Relaxed structures from a DFT study of Pd at the coincidence interface of Cu(111) with Ru(0001)

They can include metastable forms and reference structures, such as a clean host or a free molecule. Learned potentials proposed many of the starting structures, and made any amorphous part.

A periodic cell (Cu90PdRu48), relaxed in r2SCAN with the first 25 atoms held:
139
Lattice="8.8487 2.1895 0 -6.3205 6.5684 0 0 0 23.3596" pbc="T T T"
Ru 1.865 1.82 19.224
Ru -0.64 2.51 19.224
Ru 6.286 2.876 19.211
Ru 3.736 3.631 19.201
Ru 1.248 4.398 19.211
Ru -1.245 5.075 19.206
Ru 5.706 5.415 19.201
Ru -3.764 5.81 19.211
Ru 3.176 6.228 19.201
Ru -6.305 6.564 19.224
Ru 0.625 6.946 19.206
Ru -1.931 7.631 19.206
Cu 0.414 1.442 21.442
Cu 3.009 1.428 21.478
Cu 5.542 1.465 21.459
Cu 1.751 3.516 21.503
Cu -0.872 3.696 21.478
Cu 6.797 3.752 21.503
Cu 0.398 5.747 21.459
Cu -4.779 5.815 21.503
Cu -2.171 5.871 21.459
Cu 1.633 7.959 21.478
Cu 4.341 3.645 21.597
Cu -3.459 3.742 21.597
Cu 2.886 5.696 21.597
Cu 1.684 0.738 0.173
Cu -2.119 2.926 0.218
Cu 0.395 2.899 0.175
Cu 2.965 2.903 0.219
Cu 5.525 2.897 0.231
Cu 8.019 2.892 0.173
Cu -3.393 5.145 0.231
Cu -0.876 5.104 0.19
Cu 1.644 5.055 0.232
Cu -2.09 7.305 0.188
Cu 0.422 7.257 0.189
Cu 2.931 7.269 0.218
Cu 4.208 5.095 0.277
Cu -0.848 2.168 2.255
Cu 1.677 2.185 2.254
Cu 4.224 2.184 2.268
Cu 6.761 2.165 2.261
Cu -2.117 4.371 2.273
Cu 0.398 4.358 2.267
Cu 2.938 4.362 2.289
Cu 5.482 4.363 2.289
Cu 1.685 6.546 2.269
Cu -5.889 6.56 2.253
Cu -3.367 6.581 2.261
Cu -0.844 6.557 2.257
Cu 4.213 6.565 2.288
Cu 0.426 1.452 4.321
Cu 2.955 1.464 4.318
Cu 5.49 1.451 4.317
Cu -3.369 3.639 4.341
Cu -0.847 3.63 4.33
Cu 1.676 3.638 4.333
Cu 4.215 3.641 4.337
Cu 6.748 3.633 4.328
Cu -4.622 5.838 4.324
Cu -2.104 5.832 4.321
Cu 0.423 5.827 4.322
Cu 2.953 5.826 4.335
Cu 1.701 8.017 4.318
Cu 1.719 0.743 6.371
Cu -2.107 2.898 6.397
Cu 0.417 2.906 6.405
Cu 2.944 2.928 6.391
Cu 5.478 2.909 6.387
Cu 8.006 2.916 6.376
Cu -3.357 5.101 6.392
Cu -0.836 5.093 6.374
Cu 1.688 5.1 6.388
Cu 4.222 5.097 6.404
Cu -2.091 7.299 6.366
Cu 0.445 7.295 6.371
Cu 2.978 7.278 6.368
Cu 4.179 2.199 8.431
Cu -2.076 4.333 8.439
Cu -3.303 6.547 8.442
Cu -0.82 6.565 8.391
Cu 1.713 6.561 8.432
Cu -0.853 2.199 8.496
Cu 1.698 2.239 8.49
Cu 6.709 2.188 8.451
Cu 0.441 4.391 8.452
Cu 2.958 4.401 8.48
Cu 5.471 4.352 8.48
Cu 4.275 6.523 8.483
Pd -5.858 6.567 8.497
Cu 5.345 1.45 10.438
Cu -1.999 5.736 10.439
Cu 0.492 5.958 10.448
Cu 2.888 1.342 10.519
Cu -0.695 3.663 10.541
Cu 0.428 1.473 10.623
Cu -3.289 3.591 10.581
Cu 4.151 3.626 10.572
Cu 1.741 3.703 10.562
Cu 6.688 3.662 10.56
Cu -4.553 5.751 10.591
Cu 2.982 5.914 10.578
Cu 1.597 8.134 10.573
Ru 1.47 0.365 12.823
Ru 3.397 2.19 12.823
Ru 0.823 2.882 12.816
Ru 7.817 3.245 12.822
Ru -1.718 3.628 12.831
Ru 5.293 4.001 12.831
Ru 2.738 4.691 12.831
Ru 0.186 5.408 12.838
Ru -2.346 6.214 12.837
Ru 4.609 6.554 12.835
Ru 2.116 7.236 12.839
Ru -0.374 8.001 12.834
Ru 1.896 1.808 14.94
Ru -0.64 2.53 14.942
Ru 6.318 2.897 14.938
Ru 1.263 4.355 14.942
Ru -1.277 5.084 14.921
Ru -3.798 5.815 14.941
Ru 0.634 6.903 14.924
Ru -1.897 7.648 14.918
Ru 2.529 8.73 14.947
Ru 3.791 3.633 14.957
Ru 5.678 5.447 14.962
Ru 3.164 6.173 14.965
Ru 3.365 2.167 17.099
Ru 0.835 2.903 17.098
Ru 7.788 3.258 17.1
Ru -1.687 3.628 17.1
Ru 5.258 3.984 17.117
Ru 2.728 4.729 17.117
Ru 0.2 5.459 17.077
Ru -2.314 6.185 17.079
Ru 4.64 6.549 17.119
Ru -4.844 6.914 17.1
Ru 2.1 7.28 17.101
Ru -0.429 8 17.078

A periodic cell (Cu90PdRu48), relaxed in r2SCAN with the first 25 atoms held:
139
Lattice="8.8487 2.1895 0 -6.3205 6.5684 0 0 0 23.3596" pbc="T T T"
Ru 1.865 1.82 19.224
Ru -0.64 2.51 19.224
Ru 6.286 2.876 19.211
Ru 3.736 3.631 19.201
Ru 1.248 4.398 19.211
Ru -1.245 5.075 19.206
Ru 5.706 5.415 19.201
Ru -3.764 5.81 19.211
Ru 3.176 6.228 19.201
Ru -6.305 6.564 19.224
Ru 0.625 6.946 19.206
Ru -1.931 7.631 19.206
Cu 0.414 1.442 21.442
Cu 3.009 1.428 21.478
Cu 5.542 1.465 21.459
Cu 1.751 3.516 21.503
Cu -0.872 3.696 21.478
Cu 6.797 3.752 21.503
Cu 0.398 5.747 21.459
Cu -4.779 5.815 21.503
Cu -2.171 5.871 21.459
Cu 1.633 7.959 21.478
Cu 4.341 3.645 21.597
Cu -3.459 3.742 21.597
Cu 2.886 5.696 21.597
Cu 1.686 0.735 0.173
Cu -2.115 2.921 0.218
Cu 0.397 2.894 0.175
Cu 2.966 2.9 0.218
Cu 5.529 2.892 0.231
Cu 8.022 2.888 0.175
Cu -3.389 5.141 0.23
Cu -0.873 5.102 0.187
Cu 1.648 5.053 0.231
Cu -2.089 7.301 0.188
Cu 0.426 7.254 0.188
Cu 2.935 7.266 0.22
Cu 4.212 5.092 0.276
Cu -0.841 2.16 2.259
Cu 1.681 2.178 2.255
Cu 4.226 2.176 2.266
Cu 6.767 2.157 2.265
Cu -2.108 4.365 2.267
Cu 0.404 4.352 2.261
Cu 2.945 4.357 2.287
Cu 5.491 4.354 2.287
Cu 1.692 6.542 2.268
Cu -5.883 6.553 2.26
Cu -3.364 6.572 2.262
Cu -0.838 6.552 2.252
Cu 4.222 6.559 2.288
Cu 0.435 1.44 4.333
Cu 2.957 1.446 4.319
Cu 5.492 1.442 4.316
Cu -3.349 3.628 4.331
Cu -0.833 3.62 4.325
Cu 1.684 3.631 4.325
Cu 4.225 3.63 4.33
Cu 6.761 3.618 4.335
Cu -4.615 5.825 4.333
Cu -2.094 5.821 4.312
Cu 0.428 5.821 4.311
Cu 2.965 5.824 4.332
Cu 1.712 8.007 4.327
Cu 1.708 0.71 6.404
Cu -2.077 2.876 6.395
Cu 0.438 2.894 6.406
Cu 2.953 2.891 6.365
Cu 5.489 2.898 6.389
Cu 8.037 2.891 6.408
Cu -3.337 5.086 6.386
Cu -0.828 5.079 6.365
Cu 1.683 5.109 6.359
Cu 4.257 5.1 6.368
Cu -2.09 7.278 6.363
Cu 0.444 7.29 6.365
Cu 2.989 7.283 6.398
Cu 4.21 2.142 8.428
Cu 6.751 2.178 8.446
Cu -2.065 4.311 8.439
Cu 0.417 4.366 8.449
Cu -3.33 6.526 8.448
Cu -0.815 6.542 8.386
Cu 1.722 6.623 8.433
Cu -0.816 2.143 8.498
Cu 1.682 2.147 8.494
Cu 5.523 4.341 8.476
Pd 2.969 4.389 8.474
Cu -5.851 6.553 8.497
Cu 4.286 6.573 8.479
Cu 5.393 1.411 10.43
Cu -1.982 5.707 10.443
Cu 0.522 5.924 10.436
Cu 2.93 1.316 10.528
Cu -0.688 3.625 10.541
Cu 1.64 8.125 10.535
Cu 0.449 1.431 10.601
Cu -3.293 3.582 10.576
Cu 4.182 3.582 10.604
Cu 6.702 3.647 10.563
Cu 1.748 3.653 10.594
Cu -4.566 5.764 10.562
Cu 2.996 5.917 10.607
Ru 1.471 0.365 12.819
Ru 3.389 2.19 12.832
Ru 0.817 2.88 12.821
Ru 7.819 3.246 12.819
Ru -1.722 3.632 12.829
Ru 5.295 4.004 12.839
Ru 2.736 4.69 12.838
Ru 0.182 5.412 12.834
Ru -2.348 6.217 12.836
Ru 4.608 6.556 12.833
Ru 2.11 7.238 12.83
Ru -0.382 8.006 12.839
Ru 1.893 1.807 14.942
Ru -0.644 2.53 14.945
Ru 6.317 2.899 14.941
Ru 1.26 4.356 14.94
Ru -1.278 5.085 14.922
Ru -3.8 5.816 14.943
Ru 0.632 6.905 14.921
Ru -1.899 7.649 14.92
Ru 2.527 8.731 14.944
Ru 3.789 3.635 14.961
Ru 5.676 5.451 14.962
Ru 3.161 6.176 14.962
Ru 3.364 2.167 17.101
Ru 0.833 2.904 17.099
Ru 7.787 3.258 17.099
Ru -1.688 3.629 17.1
Ru 5.258 3.985 17.119
Ru 2.727 4.731 17.116
Ru 0.199 5.459 17.077
Ru -2.315 6.185 17.078
Ru 4.638 6.55 17.119
Ru -4.845 6.914 17.101
Ru 2.099 7.28 17.1
Ru -0.429 8 17.079

A periodic cell (Cu90PdRu48), relaxed in r2SCAN with the first 25 atoms held:
139
Lattice="8.8487 2.1895 0 -6.3205 6.5684 0 0 0 23.3596" pbc="T T T"
Ru 1.865 1.82 19.224
Ru -0.64 2.51 19.224
Ru 6.286 2.876 19.211
Ru 3.736 3.631 19.201
Ru 1.248 4.398 19.211
Ru -1.245 5.075 19.206
Ru 5.706 5.415 19.201
Ru -3.764 5.81 19.211
Ru 3.176 6.228 19.201
Ru -6.305 6.564 19.224
Ru 0.625 6.946 19.206
Ru -1.931 7.631 19.206
Cu 0.414 1.442 21.442
Cu 3.009 1.428 21.478
Cu 5.542 1.465 21.459
Cu 1.751 3.516 21.503
Cu -0.872 3.696 21.478
Cu 6.797 3.752 21.503
Cu 0.398 5.747 21.459
Cu -4.779 5.815 21.503
Cu -2.171 5.871 21.459
Cu 1.633 7.959 21.478
Cu 4.341 3.645 21.597
Cu -3.459 3.742 21.597
Cu 2.886 5.696 21.597
Cu 1.688 0.741 0.173
Cu -2.114 2.927 0.22
Cu 0.399 2.901 0.174
Cu 2.97 2.906 0.22
Cu 5.531 2.899 0.232
Cu 8.024 2.894 0.174
Cu -3.387 5.149 0.229
Cu -0.87 5.107 0.188
Cu 1.651 5.058 0.232
Cu -2.086 7.308 0.188
Cu 0.428 7.26 0.19
Cu 2.938 7.271 0.219
Cu 4.215 5.097 0.277
Cu -0.838 2.171 2.255
Cu 1.685 2.19 2.253
Cu 4.232 2.189 2.272
Cu 6.771 2.169 2.267
Cu -2.107 4.378 2.267
Cu 0.408 4.363 2.262
Cu 2.951 4.368 2.288
Cu 5.494 4.366 2.293
Cu -5.88 6.563 2.255
Cu -3.359 6.588 2.261
Cu -0.833 6.564 2.253
Cu 1.697 6.552 2.268
Cu 4.228 6.571 2.287
Cu 0.439 1.453 4.322
Cu 2.962 1.473 4.323
Cu 5.502 1.457 4.321
Cu -3.346 3.644 4.34
Cu -0.833 3.637 4.32
Cu 1.694 3.649 4.325
Cu 4.231 3.648 4.344
Cu 6.766 3.635 4.338
Cu -4.607 5.846 4.327
Cu -2.092 5.843 4.311
Cu 0.439 5.836 4.312
Cu 2.98 5.842 4.332
Cu 1.717 8.021 4.327
Cu -0.836 5.115 6.344
Cu 1.719 0.738 6.395
Cu -2.075 2.898 6.402
Cu 0.44 2.898 6.372
Cu 2.958 2.939 6.396
Cu 5.501 2.915 6.394
Cu 8.042 2.907 6.404
Cu -3.338 5.106 6.384
Cu 1.737 5.134 6.356
Cu 4.253 5.11 6.406
Cu -2.091 7.314 6.365
Cu 0.459 7.3 6.374
Cu 3.003 7.312 6.394
Cu 4.203 2.206 8.43
Cu 6.767 2.202 8.449
Cu -2.097 4.336 8.441
Cu -3.327 6.548 8.441
Cu -0.824 6.616 8.391
Cu 1.773 6.641 8.446
Cu -0.821 2.151 8.502
Cu 1.727 2.172 8.487
Pd 0.466 4.409 8.456
Cu 3.016 4.41 8.481
Cu 5.498 4.362 8.481
Cu -5.833 6.582 8.491
Cu 4.273 6.564 8.479
Cu 5.398 1.485 10.432
Cu -1.959 5.751 10.432
Cu 2.942 1.33 10.523
Cu 0.534 6.028 10.491
Cu 1.684 8.177 10.536
Cu 0.472 1.474 10.594
Cu -3.277 3.615 10.58
Cu 4.181 3.633 10.572
Cu -0.683 3.659 10.587
Cu 1.781 3.681 10.588
Cu 6.712 3.682 10.562
Cu -4.556 5.775 10.555
Cu 3.01 5.913 10.582
Ru 3.389 2.191 12.826
Ru 0.82 2.88 12.825
Ru 7.82 3.244 12.816
Ru -1.724 3.625 12.84
Ru 5.293 3.999 12.834
Ru 2.737 4.691 12.837
Ru 0.18 5.4 12.845
Ru -2.35 6.21 12.834
Ru 4.605 6.553 12.833
Ru -4.851 6.93 12.813
Ru 2.106 7.231 12.825
Ru -0.383 7.996 12.838
Ru 1.893 1.805 14.94
Ru -0.643 2.527 14.944
Ru 6.316 2.895 14.936
Ru 1.261 4.352 14.945
Ru -1.281 5.082 14.925
Ru -3.801 5.814 14.941
Ru 0.633 6.902 14.923
Ru -1.899 7.645 14.915
Ru 2.526 8.728 14.942
Ru 3.789 3.631 14.958
Ru 5.672 5.447 14.965
Ru 3.16 6.176 14.963
Ru 3.364 2.165 17.099
Ru 0.834 2.902 17.099
Ru 7.787 3.256 17.1
Ru -1.689 3.627 17.1
Ru 5.258 3.982 17.117
Ru 2.727 4.73 17.118
Ru 0.199 5.458 17.077
Ru -2.316 6.185 17.079
Ru 4.638 6.548 17.119
Ru -4.846 6.913 17.099
Ru 2.098 7.279 17.1
Ru -0.43 7.999 17.079

A periodic cell (Cu90PdRu48), relaxed in r2SCAN with the first 25 atoms held:
139
Lattice="8.8487 2.1895 0 -6.3205 6.5684 0 0 0 23.3596" pbc="T T T"
Ru 1.865 1.82 19.224
Ru -0.64 2.51 19.224
Ru 6.286 2.876 19.211
Ru 3.736 3.631 19.201
Ru 1.248 4.398 19.211
Ru -1.245 5.075 19.206
Ru 5.706 5.415 19.201
Ru -3.764 5.81 19.211
Ru 3.176 6.228 19.201
Ru -6.305 6.564 19.224
Ru 0.625 6.946 19.206
Ru -1.931 7.631 19.206
Cu 0.414 1.442 21.442
Cu 3.009 1.428 21.478
Cu 5.542 1.465 21.459
Cu 1.751 3.516 21.503
Cu -0.872 3.696 21.478
Cu 6.797 3.752 21.503
Cu 0.398 5.747 21.459
Cu -4.779 5.815 21.503
Cu -2.171 5.871 21.459
Cu 1.633 7.959 21.478
Cu 4.341 3.645 21.597
Cu -3.459 3.742 21.597
Cu 2.886 5.696 21.597
Cu 1.685 0.733 0.174
Cu -2.118 2.918 0.219
Cu 0.396 2.891 0.175
Cu 2.965 2.897 0.22
Cu 5.525 2.889 0.23
Cu 8.019 2.885 0.174
Cu 1.646 5.049 0.232
Cu -3.393 5.139 0.231
Cu -0.875 5.097 0.188
Cu 0.424 7.25 0.187
Cu -2.09 7.298 0.188
Cu 2.933 7.263 0.218
Cu 4.209 5.089 0.277
Cu -0.845 2.153 2.256
Cu 1.679 2.174 2.259
Cu 4.223 2.171 2.268
Cu 6.761 2.151 2.261
Cu 0.401 4.344 2.263
Cu 5.484 4.348 2.288
Cu -2.115 4.358 2.268
Cu 2.941 4.351 2.291
Cu -5.886 6.549 2.255
Cu -0.84 6.543 2.252
Cu 1.689 6.535 2.267
Cu -3.366 6.57 2.264
Cu 4.217 6.554 2.29
Cu 0.43 1.432 4.33
Cu 2.953 1.444 4.328
Cu 5.488 1.428 4.313
Cu -3.363 3.618 4.336
Cu -0.842 3.609 4.322
Cu 1.68 3.623 4.336
Cu 4.216 3.621 4.337
Cu 6.753 3.608 4.328
Cu -4.619 5.823 4.329
Cu -2.098 5.813 4.313
Cu 0.43 5.807 4.313
Cu 2.959 5.815 4.337
Cu 1.706 8.001 4.319
Cu 1.704 0.71 6.404
Cu -2.095 2.864 6.386
Cu 0.424 2.883 6.407
Cu 2.944 2.901 6.399
Cu 5.481 2.874 6.377
Cu 8.026 2.885 6.399
Cu -3.348 5.076 6.378
Cu -0.824 5.069 6.357
Cu 1.701 5.085 6.389
Cu 4.223 5.076 6.394
Cu -2.1 7.268 6.367
Cu 0.447 7.269 6.356
Cu 2.982 7.281 6.385
Cu 6.746 2.148 8.427
Cu 4.18 2.152 8.428
Cu -2.054 4.314 8.399
Cu 5.476 4.301 8.432
Cu 0.458 4.354 8.445
Cu -3.347 6.512 8.445
Cu -0.812 6.533 8.369
Cu 4.245 6.536 8.441
Cu 1.739 6.569 8.421
Cu -0.836 2.139 8.499
Cu 1.686 2.166 8.494
Cu 2.967 4.369 8.479
Cu -5.866 6.549 8.479
Cu 5.38 1.395 10.418
Cu -1.971 5.737 10.421
Cu 0.509 5.912 10.427
Cu 2.912 1.301 10.529
Cu 6.698 3.544 10.54
Cu -0.663 3.624 10.545
Cu -4.627 5.771 10.549
Cu 1.647 8.085 10.516
Cu 0.436 1.425 10.592
Cu 4.149 3.548 10.571
Pd -3.281 3.563 10.556
Cu 1.754 3.652 10.555
Cu 2.957 5.879 10.564
Ru 1.473 0.367 12.816
Ru 3.391 2.19 12.826
Ru 0.819 2.883 12.815
Ru 7.822 3.248 12.815
Ru 5.293 4.006 12.833
Ru 2.736 4.692 12.83
Ru 0.185 5.415 12.833
Ru -2.345 6.213 12.831
Ru 2.116 7.238 12.828
Ru -0.379 8.01 12.83
Ru -1.711 3.635 12.851
Ru 4.604 6.561 12.86
Ru 1.894 1.809 14.94
Ru -0.639 2.529 14.944
Ru 6.319 2.9 14.937
Ru 1.262 4.357 14.939
Ru -1.275 5.088 14.923
Ru -3.799 5.82 14.943
Ru 0.632 6.907 14.92
Ru -1.897 7.65 14.916
Ru 2.527 8.732 14.942
Ru 3.791 3.635 14.953
Ru 5.677 5.449 14.968
Ru 3.159 6.176 14.965
Ru 3.365 2.168 17.098
Ru 0.835 2.904 17.098
Ru 7.788 3.258 17.102
Ru -1.687 3.629 17.102
Ru 5.258 3.984 17.119
Ru 2.728 4.73 17.119
Ru 0.2 5.46 17.076
Ru -2.314 6.187 17.081
Ru 4.638 6.551 17.121
Ru -4.845 6.915 17.1
Ru 2.099 7.281 17.099
Ru -0.429 8.001 17.077

A periodic cell (Cu90PdRu48), relaxed in r2SCAN with the first 25 atoms held:
139
Lattice="8.8487 2.1895 0 -6.3205 6.5684 0 0 0 23.3596" pbc="T T T"
Ru 1.865 1.82 19.224
Ru -0.64 2.51 19.224
Ru 6.286 2.876 19.211
Ru 3.736 3.631 19.201
Ru 1.248 4.398 19.211
Ru -1.245 5.075 19.206
Ru 5.706 5.415 19.201
Ru -3.764 5.81 19.211
Ru 3.176 6.228 19.201
Ru -6.305 6.564 19.224
Ru 0.625 6.946 19.206
Ru -1.931 7.631 19.206
Cu 0.414 1.442 21.442
Cu 3.009 1.428 21.478
Cu 5.542 1.465 21.459
Cu 1.751 3.516 21.503
Cu -0.872 3.696 21.478
Cu 6.797 3.752 21.503
Cu 0.398 5.747 21.459
Cu -4.779 5.815 21.503
Cu -2.171 5.871 21.459
Cu 1.633 7.959 21.478
Cu 4.341 3.645 21.597
Cu -3.459 3.742 21.597
Cu 2.886 5.696 21.597
Cu 1.68 0.736 0.174
Cu -2.121 2.921 0.218
Cu 0.392 2.896 0.173
Cu 2.962 2.901 0.218
Cu 5.523 2.893 0.23
Cu 8.017 2.889 0.174
Cu -3.397 5.142 0.23
Cu -0.88 5.101 0.187
Cu 1.642 5.054 0.231
Cu -2.094 7.302 0.188
Cu 0.42 7.253 0.189
Cu 2.929 7.267 0.221
Cu 4.207 5.094 0.278
Cu -0.85 2.161 2.254
Cu 1.67 2.182 2.253
Cu 4.216 2.179 2.265
Cu 6.757 2.158 2.261
Cu -2.125 4.364 2.267
Cu 0.39 4.355 2.261
Cu 2.934 4.361 2.288
Cu 5.479 4.355 2.287
Cu 1.68 6.542 2.273
Cu -5.895 6.554 2.26
Cu -3.376 6.575 2.262
Cu -0.85 6.551 2.251
Cu 4.209 6.561 2.294
Cu 0.422 1.444 4.329
Cu 5.479 1.44 4.309
Cu 2.94 1.453 4.316
Cu -3.375 3.624 4.34
Cu -0.855 3.622 4.321
Cu 1.662 3.641 4.322
Cu 4.207 3.635 4.33
Cu 6.75 3.621 4.325
Cu -4.63 5.831 4.336
Cu -2.114 5.817 4.31
Cu 0.412 5.823 4.318
Cu 2.948 5.825 4.344
Cu 1.695 8.009 4.33
Cu -2.112 7.261 6.338
Cu 1.693 0.722 6.407
Cu -2.107 2.881 6.392
Cu 0.404 2.9 6.398
Cu 2.903 2.93 6.353
Cu 5.491 2.906 6.356
Cu 8.024 2.896 6.403
Cu -3.367 5.076 6.389
Cu -0.845 5.079 6.365
Cu 1.676 5.11 6.389
Cu 4.208 5.085 6.409
Cu 0.427 7.289 6.373
Cu 2.971 7.29 6.402
Pd 4.163 2.181 8.431
Cu -2.083 4.314 8.436
Cu 0.432 4.373 8.446
Cu -3.38 6.493 8.45
Cu -0.824 6.523 8.392
Cu 1.719 6.593 8.438
Cu -0.849 2.153 8.495
Cu 1.623 2.182 8.493
Cu 6.757 2.177 8.451
Cu 2.923 4.421 8.481
Cu 5.481 4.376 8.477
Cu 4.238 6.538 8.481
Cu -5.879 6.554 8.496
Cu -2.017 5.714 10.438
Cu 0.494 5.927 10.44
Cu 5.369 1.41 10.484
Cu -0.7 3.637 10.534
Cu 1.619 8.121 10.54
Cu 2.877 1.302 10.553
Cu 0.414 1.438 10.597
Cu -3.301 3.591 10.579
Cu 4.149 3.629 10.602
Cu 6.677 3.646 10.558
Cu 1.739 3.668 10.554
Cu -4.615 5.747 10.56
Cu 2.969 5.893 10.58
Ru 1.475 0.365 12.812
Ru 3.399 2.19 12.833
Ru 0.822 2.881 12.812
Ru 7.817 3.246 12.816
Ru -1.718 3.632 12.829
Ru 5.297 4.003 12.838
Ru 2.737 4.688 12.83
Ru 0.188 5.411 12.838
Ru -2.341 6.217 12.838
Ru 4.61 6.556 12.832
Ru 2.116 7.237 12.831
Ru -0.374 8.005 12.854
Ru 1.896 1.807 14.939
Ru -0.64 2.53 14.941
Ru 6.321 2.901 14.945
Ru 1.263 4.354 14.939
Ru -1.276 5.085 14.921
Ru -3.798 5.816 14.938
Ru 0.637 6.903 14.927
Ru -1.896 7.649 14.925
Ru 2.529 8.731 14.943
Ru 3.791 3.634 14.96
Ru 5.678 5.449 14.961
Ru 3.164 6.175 14.962
Ru 3.365 2.167 17.099
Ru 0.835 2.903 17.098
Ru 7.79 3.258 17.101
Ru -1.687 3.628 17.099
Ru 5.258 3.985 17.119
Ru 2.728 4.731 17.117
Ru 0.2 5.458 17.077
Ru -2.314 6.185 17.08
Ru 4.64 6.55 17.118
Ru -4.844 6.914 17.099
Ru 2.102 7.28 17.099
Ru -0.428 8 17.081

A periodic cell (Cu90PdRu48), relaxed in r2SCAN with the first 25 atoms held:
139
Lattice="8.8487 2.1895 0 -6.3205 6.5684 0 0 0 23.3596" pbc="T T T"
Ru 1.865 1.82 19.224
Ru -0.64 2.51 19.224
Ru 6.286 2.876 19.211
Ru 3.736 3.631 19.201
Ru 1.248 4.398 19.211
Ru -1.245 5.075 19.206
Ru 5.706 5.415 19.201
Ru -3.764 5.81 19.211
Ru 3.176 6.228 19.201
Ru -6.305 6.564 19.224
Ru 0.625 6.946 19.206
Ru -1.931 7.631 19.206
Cu 0.414 1.442 21.442
Cu 3.009 1.428 21.478
Cu 5.542 1.465 21.459
Cu 1.751 3.516 21.503
Cu -0.872 3.696 21.478
Cu 6.797 3.752 21.503
Cu 0.398 5.747 21.459
Cu -4.779 5.815 21.503
Cu -2.171 5.871 21.459
Cu 1.633 7.959 21.478
Cu 4.341 3.645 21.597
Cu -3.459 3.742 21.597
Cu 2.886 5.696 21.597
Cu 1.69 0.729 0.174
Cu -2.113 2.916 0.219
Cu 0.401 2.888 0.174
Cu 2.97 2.894 0.218
Cu 5.531 2.887 0.229
Cu 8.025 2.882 0.173
Cu 1.65 5.046 0.231
Cu -3.387 5.136 0.232
Cu -0.871 5.094 0.189
Cu 0.428 7.247 0.188
Cu -2.085 7.296 0.188
Cu 2.938 7.259 0.218
Cu 4.215 5.086 0.277
Cu -0.835 2.149 2.255
Cu 6.772 2.146 2.259
Cu 1.689 2.167 2.255
Cu 4.233 2.167 2.267
Cu 0.408 4.338 2.263
Cu 2.949 4.346 2.288
Cu 5.494 4.344 2.288
Cu -2.106 4.354 2.272
Cu -5.877 6.541 2.253
Cu -0.833 6.538 2.253
Cu 1.697 6.528 2.267
Cu 4.226 6.547 2.29
Cu -3.356 6.563 2.264
Cu 0.445 1.421 4.322
Cu 2.97 1.436 4.323
Cu 5.502 1.424 4.31
Cu -3.349 3.61 4.342
Cu -0.83 3.601 4.326
Cu 1.693 3.613 4.329
Cu 4.228 3.618 4.335
Cu 6.768 3.602 4.327
Cu -4.603 5.812 4.327
Cu -2.086 5.805 4.321
Cu 0.439 5.797 4.313
Cu 2.971 5.804 4.335
Cu 1.72 7.989 4.316
Cu 1.732 0.697 6.393
Cu -2.078 2.853 6.397
Cu 0.443 2.864 6.395
Cu 2.962 2.892 6.391
Cu 5.493 2.88 6.372
Cu 8.048 2.87 6.388
Cu -3.329 5.061 6.392
Cu -0.813 5.054 6.369
Cu 1.712 5.07 6.38
Cu 4.24 5.071 6.404
Cu -2.074 7.263 6.367
Cu 0.459 7.258 6.353
Cu 3.004 7.264 6.38
Cu 4.205 2.153 8.425
Cu 6.735 2.16 8.39
Cu -2.047 4.281 8.441
Cu 0.472 4.317 8.428
Cu -5.811 6.535 8.446
Cu -3.301 6.501 8.443
Cu -0.791 6.511 8.382
Cu 1.758 6.543 8.398
Cu -0.805 2.109 8.488
Cu 1.72 2.149 8.481
Cu 5.489 4.325 8.47
Cu 2.98 4.357 8.472
Cu 4.279 6.52 8.473
Cu 5.397 1.379 10.42
Cu -1.956 5.679 10.447
Cu 0.534 5.813 10.402
Cu 2.963 1.29 10.524
Cu -0.669 3.594 10.533
Cu 6.696 3.666 10.549
Pd 1.667 8.086 10.513
Cu 0.502 1.449 10.588
Cu -3.278 3.573 10.577
Cu 1.791 3.624 10.555
Cu 4.194 3.566 10.562
Cu -4.517 5.737 10.55
Cu 3.042 5.837 10.567
Ru 1.464 0.363 12.81
Ru 3.387 2.196 12.824
Ru 0.817 2.891 12.814
Ru 7.816 3.251 12.82
Ru -1.719 3.637 12.825
Ru 5.288 4.008 12.829
Ru 2.731 4.692 12.833
Ru 0.18 5.427 12.829
Ru -2.353 6.223 12.83
Ru 4.603 6.555 12.832
Ru -0.383 8.011 12.843
Ru 2.111 7.237 12.884
Ru 1.889 1.81 14.936
Ru -0.643 2.536 14.943
Ru 6.315 2.904 14.937
Ru 1.257 4.358 14.936
Ru -1.281 5.089 14.919
Ru -3.801 5.819 14.939
Ru 0.627 6.906 14.93
Ru -1.903 7.65 14.921
Ru 2.527 8.736 14.948
Ru 3.788 3.635 14.957
Ru 5.676 5.452 14.96
Ru 3.165 6.173 14.973
Ru 3.363 2.168 17.098
Ru 0.833 2.905 17.098
Ru 7.786 3.261 17.101
Ru -1.689 3.629 17.099
Ru 5.257 3.986 17.117
Ru 2.726 4.73 17.117
Ru 0.197 5.46 17.078
Ru -2.316 6.187 17.078
Ru 4.64 6.551 17.12
Ru -4.844 6.917 17.101
Ru 2.099 7.281 17.103
Ru -0.432 8.003 17.08
